Relaxed surfaces of CuV2O6 (P-1)

Miller indices refer to the conventional cell with roughly a = 3.7 Å, b = 5.0 Å, c = 6.8 Å, alpha = 76.7°, beta = 85.4°, gamma = 74.0°. A slab's termination, or an adsorbate's site, needn't be the most stable one. Unless it was free, the lattice is the bulk crystal's, which may come from another functional.

A (101) slab with H added as an adsorbate (4 Cu, 1 H, 24 O and 8 V atoms, net moment 0.5 μB), relaxed in r2SCAN+U with the first 10 atoms held:
37
Lattice="4.9058 0 0 0.4302 7.3731 0 0 0 25.7443" pbc="T T F"
O 3.461 2.186 5.933
O 0.523 4.368 6.267
O 5.043 7.104 6.426
V 4.05 3.599 6.801
Cu 1.532 5.909 6.861
V 3.648 0.813 7.197
O 2.15 0.121 7.32
O 2.934 4.738 7.281
O 4.334 2.504 8.164
O 4.302 0.355 9.014
O 1.001 5.286 9.513
O 1.6 2.589 9.702
V 4.968 2.006 9.88
Cu 2.502 4.185 10.139
V 4.963 6.398 10.303
O 3.439 5.784 10.49
O 4.03 3.089 10.73
O 0.279 0.689 11.155
O 0.704 5.971 12.089
O 1.869 3.575 12.545
O 2.494 0.888 12.686
V 0.969 0.283 12.875
Cu 3.446 2.471 13.078
V 0.94 4.67 13.361
O 4.318 4.07 13.579
O 4.955 1.343 13.764
O 1.717 6.311 14.182
O 1.545 4.178 15.159
O 2.941 1.825 15.905
V 2.358 5.894 15.881
O 3.905 6.449 15.866
Cu 4.493 0.712 16.298
V 1.894 2.976 16.407
O 1.464 6.884 16.826
O 0.519 2.302 17.032
O 2.715 4.377 17.364
H 3.654 4.267 17.559

A (101) slab with H added as an adsorbate (4 Cu, 1 H, 24 O and 8 V atoms, net moment 0.5 μB), relaxed in r2SCAN+U with the first 10 atoms held:
37
Lattice="4.9058 0 0 0.4302 7.3731 0 0 0 25.7443" pbc="T T F"
O 3.461 2.186 5.933
O 0.523 4.368 6.267
O 5.043 7.104 6.426
V 4.05 3.599 6.801
Cu 1.532 5.909 6.861
V 3.648 0.813 7.197
O 2.15 0.121 7.32
O 2.934 4.738 7.281
O 4.334 2.504 8.164
O 4.302 0.355 9.014
O 0.99 5.283 9.464
O 1.568 2.583 9.735
V 4.935 2.003 9.899
Cu 2.484 4.188 10.107
V 4.959 6.385 10.283
O 3.433 5.778 10.463
O 3.988 3.093 10.727
O 0.217 0.681 11.183
O 0.732 5.921 12.046
O 1.739 3.462 12.635
O 2.415 0.786 12.832
V 0.854 0.262 12.916
Cu 3.322 2.439 13.167
V 0.819 4.636 13.35
O 4.158 4.13 13.54
O 4.862 1.375 13.767
O 1.37 6.291 14.27
H 4.284 6.241 15.06
O 1.316 4.207 15.205
O 3.696 6.679 15.697
O 3.011 2.061 15.953
V 2.116 5.85 16.001
Cu 4.456 0.923 16.407
V 1.872 3.121 16.513
O 1.243 6.925 16.841
O 0.619 2.332 17.248
O 2.529 4.614 17.259

A (101) slab with H added as an adsorbate (4 Cu, 1 H, 24 O and 8 V atoms, net moment 1 μB), relaxed in r2SCAN+U with the first 10 atoms held:
37
Lattice="4.9058 0 0 0.4302 7.3731 0 0 0 25.7443" pbc="T T F"
O 3.461 2.186 5.933
O 0.523 4.368 6.267
O 5.043 7.104 6.426
V 4.05 3.599 6.801
Cu 1.532 5.909 6.861
V 3.648 0.813 7.197
O 2.15 0.121 7.32
O 2.934 4.738 7.281
O 4.334 2.504 8.164
O 4.302 0.355 9.014
O 1.002 5.284 9.491
O 1.582 2.594 9.714
V 4.951 2.003 9.891
Cu 2.492 4.188 10.121
V 4.963 6.39 10.295
O 3.435 5.778 10.472
O 3.998 3.092 10.713
O 0.263 0.685 11.161
O 0.706 5.952 12.061
O 1.792 3.52 12.603
O 2.455 0.84 12.801
V 0.907 0.259 12.908
Cu 3.369 2.471 13.143
V 0.867 4.66 13.37
O 4.221 4.112 13.536
O 4.873 1.334 13.761
O 1.566 6.302 14.216
H 3.651 7.146 14.75
O 1.375 4.206 15.195
O 3.757 6.784 15.646
O 3.114 2.096 15.908
V 2.124 5.869 16.015
Cu 4.453 0.877 16.422
V 1.937 3.133 16.49
O 1.211 6.899 16.897
O 0.658 2.275 17.151
O 2.612 4.536 17.281

A (101) slab with H added as an adsorbate (4 Cu, 1 H, 24 O and 8 V atoms, net moment 1 μB), relaxed in r2SCAN+U with the first 10 atoms held:
37
Lattice="4.9058 0 0 0.4302 7.3731 0 0 0 25.7443" pbc="T T F"
O 3.461 2.186 5.933
O 0.523 4.368 6.267
O 5.043 7.104 6.426
V 4.05 3.599 6.801
Cu 1.532 5.909 6.861
V 3.648 0.813 7.197
O 2.15 0.121 7.32
O 2.934 4.738 7.281
O 4.334 2.504 8.164
O 4.302 0.355 9.014
O 0.964 5.278 9.523
O 1.582 2.558 9.735
V 4.935 2.01 9.893
Cu 2.456 4.188 10.155
V 4.927 6.4 10.307
O 3.399 5.798 10.481
O 4.015 3.134 10.699
O 0.133 0.715 11.213
O 0.692 5.974 12.078
O 1.849 3.597 12.419
O 2.274 0.902 12.858
V 0.747 0.296 12.961
Cu 3.306 2.493 13.078
V 0.926 4.646 13.333
O 4.321 4.04 13.545
O 4.699 1.359 13.819
O 1.349 6.32 14.307
O 1.792 4.103 14.999
V 1.996 5.986 16.022
O 3.524 6.529 16.012
Cu 3.982 0.958 16.426
V 1.456 3.27 16.522
O 4.799 2.793 16.593
O 2.359 1.858 16.837
O 1.15 7.37 16.781
H 1.411 0.762 16.901
O 1.781 4.788 17.38

A (101) slab with H added as an adsorbate (4 Cu, 1 H, 24 O and 8 V atoms, net moment 1 μB), relaxed in r2SCAN+U with the first 10 atoms held:
37
Lattice="4.9058 0 0 0.4302 7.3731 0 0 0 25.7443" pbc="T T F"
O 3.461 2.186 5.933
O 0.523 4.368 6.267
O 5.043 7.104 6.426
V 4.05 3.599 6.801
Cu 1.532 5.909 6.861
V 3.648 0.813 7.197
O 2.15 0.121 7.32
O 2.934 4.738 7.281
O 4.334 2.504 8.164
O 4.302 0.355 9.014
O 0.978 5.277 9.51
O 1.599 2.572 9.711
V 4.962 2.001 9.888
Cu 2.486 4.181 10.137
V 4.94 6.393 10.297
O 3.41 5.789 10.472
O 4.03 3.1 10.721
O 0.241 0.684 11.173
O 0.663 5.947 12.071
O 1.859 3.557 12.505
O 2.456 0.865 12.713
V 0.935 0.249 12.893
Cu 3.428 2.438 13.074
V 0.924 4.645 13.321
O 4.315 4.025 13.58
O 4.926 1.293 13.812
O 1.7 6.248 14.155
O 1.549 4.115 15.128
O 3.921 6.527 15.704
V 2.414 5.906 15.88
O 3.06 1.968 16.122
Cu 4.524 0.743 16.26
V 2.019 3.179 16.486
O 1.528 6.994 16.73
O 2.794 4.493 17.246
O 0.565 2.439 17.295
H 4.747 3.058 17.481

A (101) slab with H added as an adsorbate (4 Cu, 1 H, 24 O and 8 V atoms, net moment 1 μB), relaxed in r2SCAN+U with the first 10 atoms held:
37
Lattice="4.9058 0 0 0.4302 7.3731 0 0 0 25.7443" pbc="T T F"
O 3.461 2.186 5.933
O 0.523 4.368 6.267
O 5.043 7.104 6.426
V 4.05 3.599 6.801
Cu 1.532 5.909 6.861
V 3.648 0.813 7.197
O 2.15 0.121 7.32
O 2.934 4.738 7.281
O 4.334 2.504 8.164
O 4.302 0.355 9.014
O 0.928 5.27 9.531
O 1.573 2.534 9.751
V 4.916 2.013 9.901
Cu 2.431 4.185 10.152
V 4.895 6.402 10.308
O 3.361 5.813 10.454
O 4.012 3.168 10.673
O 0.056 0.731 11.249
O 0.646 5.967 12.075
O 1.854 3.591 12.38
O 2.217 0.915 12.893
V 0.703 0.283 12.976
Cu 3.294 2.462 13.117
V 0.931 4.625 13.3
O 4.346 3.981 13.539
O 4.653 1.269 13.947
O 1.4 6.275 14.271
O 1.836 4.072 14.959
O 3.632 6.484 15.922
V 2.114 5.921 15.962
Cu 4.122 0.939 16.191
V 1.567 3.223 16.479
O 4.92 2.737 16.627
O 2.484 1.799 16.659
O 1.266 7.324 16.684
H 1.531 0.709 16.787
O 1.954 4.734 17.335

A (101) slab (4 Cu, 24 O and 8 V atoms, net moment 2 μB), relaxed in r2SCAN+U with the first 10 atoms held:
36
Lattice="4.9058 0 0 0.4302 7.3731 0 0 0 25.7443" pbc="T T F"
O 3.461 2.186 5.933
O 0.523 4.368 6.267
O 5.043 7.104 6.426
V 4.05 3.599 6.801
Cu 1.532 5.909 6.861
V 3.648 0.813 7.197
O 2.15 0.121 7.32
O 2.934 4.738 7.281
O 4.334 2.504 8.164
O 4.302 0.355 9.014
O 0.991 5.286 9.507
O 1.58 2.585 9.73
V 4.944 2.005 9.898
Cu 2.48 4.191 10.135
V 4.95 6.399 10.299
O 3.422 5.789 10.471
O 3.999 3.107 10.712
O 0.217 0.696 11.176
O 0.699 5.971 12.067
O 1.82 3.559 12.532
O 2.397 0.878 12.774
V 0.87 0.267 12.945
Cu 3.34 2.476 13.108
V 0.875 4.662 13.346
O 4.239 4.083 13.513
O 4.828 1.382 13.736
O 1.516 6.312 14.231
O 1.487 4.164 15.079
O 3.667 6.542 15.926
O 2.882 1.925 15.969
V 2.168 5.85 16.047
Cu 4.285 0.754 16.384
V 1.766 3.066 16.443
O 1.204 6.933 16.819
O 0.386 2.297 16.976
O 2.354 4.477 17.313
